Relaxed structures: P212121 GeF2(101) on P63/mmc LiNbO2(0001)

1 cell of GeF2(101) on 6 of LiNbO2(0001), with [010] along [01-10]; the film is strained by −1.5% and −4.5% in the plane and +1.8% along its normal. The learned potential PET-MAD placed the film on the substrate, for up to three pairs of terminations. DFT then relaxed up to 6 Å on each side of the interface, with the rest of the substrate held and the rest of the film rigid, and the same atoms of each slab alone.

The interface (40 F, 20 Ge, 24 Li, 24 Nb and 48 O atoms), relaxed in r2SCAN+rVV10:
156
Lattice="-4.3442 -2.5081 0 4.3442 -7.5244 0 0 0 53.76" pbc="T T F"
Li -1.404 -7.502 6.551
Li -2.852 -4.994 6.551
Li -4.3 -2.486 6.551
O 2.926 -6.673 7.384
O 1.478 -4.165 7.384
O 0.03 -1.656 7.384
O -0.019 -6.701 7.458
O -1.467 -4.193 7.458
O -2.915 -1.685 7.458
Nb 1.438 -5.859 8.709
Nb -0.01 -3.351 8.709
Nb -1.458 -0.843 8.709
Nb 0.013 -8.356 8.771
Nb -1.435 -5.847 8.771
Nb -2.883 -3.339 8.771
O 2.885 -6.695 10.047
O 1.437 -4.187 10.047
O -0.012 -1.679 10.047
O 0.017 -6.68 10.082
O -1.432 -4.172 10.082
O -2.88 -1.664 10.082
Li 1.461 -7.519 11.315
Li 0.013 -5.011 11.315
Li 2.896 -5.022 11.322
Li -1.435 -2.503 11.315
Li 1.448 -2.514 11.322
Li 0 -0.006 11.322
O 0 -8.361 12.586
O -1.448 -5.852 12.586
O 1.448 -5.852 12.586
O -2.896 -3.344 12.586
O 0 -3.344 12.586
O -1.448 -0.836 12.586
Nb 0 -6.688 13.909
Nb 2.896 -6.688 13.909
Nb -1.448 -4.18 13.909
Nb 1.448 -4.18 13.909
Nb -2.896 -1.672 13.909
Nb 0 -1.672 13.909
O 0 -8.361 15.233
O -1.448 -5.852 15.233
O 1.448 -5.852 15.233
O -2.896 -3.344 15.233
O 0 -3.344 15.233
O -1.448 -0.836 15.233
Li 1.448 -7.524 16.501
Li 0 -5.016 16.501
Li 2.896 -5.016 16.501
Li -1.448 -2.508 16.501
Li 1.448 -2.508 16.501
Li 0 0 16.501
O 0 -6.688 17.769
O 2.896 -6.688 17.769
O -1.448 -4.18 17.769
O 1.448 -4.18 17.769
O -2.896 -1.672 17.769
O 0 -1.672 17.769
Nb 0 -8.361 19.092
Nb -1.448 -5.852 19.092
Nb 1.448 -5.852 19.092
Nb -2.896 -3.344 19.092
Nb 0 -3.344 19.092
Nb -1.448 -0.836 19.092
O 0 -6.688 20.416
O 2.896 -6.688 20.416
O -1.448 -4.18 20.416
O 1.448 -4.18 20.416
O -2.896 -1.672 20.416
O 0 -1.672 20.416
Li -1.447 -7.523 21.699
Li 1.448 -7.521 21.698
Li 4.344 -7.523 21.678
Li 0.004 -5.02 21.696
Li -1.457 -2.512 21.678
Li 1.449 -2.512 21.681
O 2.888 -8.353 22.947
O -2.899 -3.352 22.94
O 0.005 -8.343 22.961
O -1.448 -5.861 22.975
O 1.451 -5.845 22.991
O -0.001 -3.363 22.956
Nb -0.003 -6.685 24.31
Nb 2.93 -6.693 24.289
Nb -1.465 -4.179 24.281
Nb 1.436 -4.165 24.303
Nb -2.894 -1.685 24.277
Nb -0.012 -1.678 24.253
O 0.026 -8.351 25.58
O -1.462 -5.857 25.636
O -2.919 -3.369 25.556
O -0.032 -3.319 25.585
O -1.432 -0.849 25.572
O 1.53 -5.858 25.711
Li 1.456 -7.672 26.617
Li 0.218 -1.643 26.937
Li -0.995 -4.397 27.024
Ge 2.32 -4.973 27.225
F 0.572 -4.805 27.945
F -2.562 -4.714 28.138
F 2.149 -7.298 28.286
F -0.842 -2.114 28.515
Ge -2.616 -1.514 28.939
Ge 1.157 -2.751 29.823
F -0.484 -7.469 29.855
F -3.261 -3.522 30.332
F -1.174 -5.038 30.444
F 2.26 -8.54 30.641
Ge 0.11 -6.276 31.034
Ge 3.8 -7.299 32.023
F -1.412 -6.949 32.27
F -0.091 -1.44 32.707
Ge -1.338 -3.177 32.976
F 0.39 -4.043 33.086
F 2.46 -7.2 33.382
F 0.706 -9.089 33.626
F -2.016 -4.991 33.917
Ge 2.178 -4.355 34.035
F 0.208 -6.623 34.454
F -1.235 -2.643 34.752
Ge 1.338 -7.963 35.03
Ge 0.488 -1.442 35.972
F -0.619 -8.791 36.182
F 0.99 -3.155 36.476
Ge -0.359 -4.983 36.917
F 1.325 -5.811 37.065
F -0.775 -1.468 37.382
F -2.616 -3.334 37.554
F -0.994 -6.761 37.845
Ge 3.199 -6.125 37.963
F 1.23 -8.393 38.382
F -0.213 -4.413 38.68
Ge -1.985 -2.209 38.958
Ge 1.51 -3.212 39.9
F -3.941 -3.037 40.11
F 2.011 -4.926 40.404
Ge 0.663 -6.753 40.845
F 2.347 -7.581 40.993
F 0.247 -3.239 41.31
F -1.594 -5.104 41.482
F -0.007 -8.528 41.82
Ge -0.159 -0.371 41.889
F -2.134 -2.684 42.317
F 0.867 -6.113 42.568
Ge -0.939 -3.949 42.862
Ge 2.456 -5.054 44.045
F 2.951 -6.757 44.319
F -2.946 -4.763 44.379
Ge 1.518 -8.697 45.068
F -1.065 -1.93 45.106
F 0.931 -5.345 45.246
F -0.927 -7.12 45.944
F -3.426 -2.826 46.122
Ge 0.72 -2.186 46.076
F 1.791 -7.894 46.636
F -1.238 -4.598 46.561
Ge 0.048 -5.841 46.945

The strained slab of P212121 GeF2(101) alone (40 F and 20 Ge atoms), relaxed in r2SCAN+rVV10:
60
Lattice="-4.3442 -2.5081 0 4.3442 -7.5244 0 0 0 32" pbc="T T F"
Ge 2.731 -5.363 6.533
F 3.185 -7.093 6.932
F -2.484 -5.402 6.862
F -0.687 -2.356 7.348
Ge -2.398 -1.589 7.406
F 1.153 -5.578 7.551
F -0.712 -7.373 8.224
F -3.073 -3.273 8.356
Ge 1.037 -2.662 8.431
F 2.222 -8.505 9.113
F -0.93 -4.905 9.149
Ge 0.28 -6.206 9.433
Ge 3.871 -7.191 10.602
F -1.473 -7.01 10.867
F 0.02 -1.355 11.122
Ge -1.328 -3.221 11.535
F 0.38 -4.047 11.654
F 2.534 -7.225 11.937
F 0.736 -9.078 12.18
F -1.986 -4.979 12.471
Ge 2.207 -4.343 12.588
F 0.238 -6.612 13.008
F -1.206 -2.632 13.306
Ge 1.368 -7.952 13.583
Ge 0.518 -1.431 14.526
F -0.589 -8.78 14.735
F 1.019 -3.144 15.03
Ge -0.329 -4.971 15.471
F 1.355 -5.799 15.619
F -0.745 -1.457 15.936
F -2.586 -3.323 16.108
F -0.964 -6.749 16.399
Ge 3.229 -6.113 16.516
F 1.26 -8.382 16.936
F -0.184 -4.402 17.234
Ge -1.955 -2.197 17.512
Ge 1.54 -3.201 18.454
F -3.912 -3.026 18.663
F 2.041 -4.914 18.958
Ge 0.693 -6.741 19.399
F 2.377 -7.569 19.547
F 0.277 -3.227 19.864
F -1.564 -5.093 20.036
F 0.023 -8.516 20.374
Ge -0.129 -0.359 20.443
F -2.104 -2.672 20.871
F 0.896 -6.102 21.122
Ge -0.909 -3.938 21.416
Ge 2.486 -5.043 22.599
F 2.981 -6.746 22.873
F -2.916 -4.752 22.933
Ge 1.548 -8.686 23.622
F -1.036 -1.919 23.66
F 0.961 -5.334 23.8
F -0.897 -7.109 24.498
Ge 0.75 -2.175 24.63
F -3.396 -2.814 24.676
F -1.208 -4.587 25.115
F 1.82 -7.883 25.19
Ge 0.078 -5.83 25.499
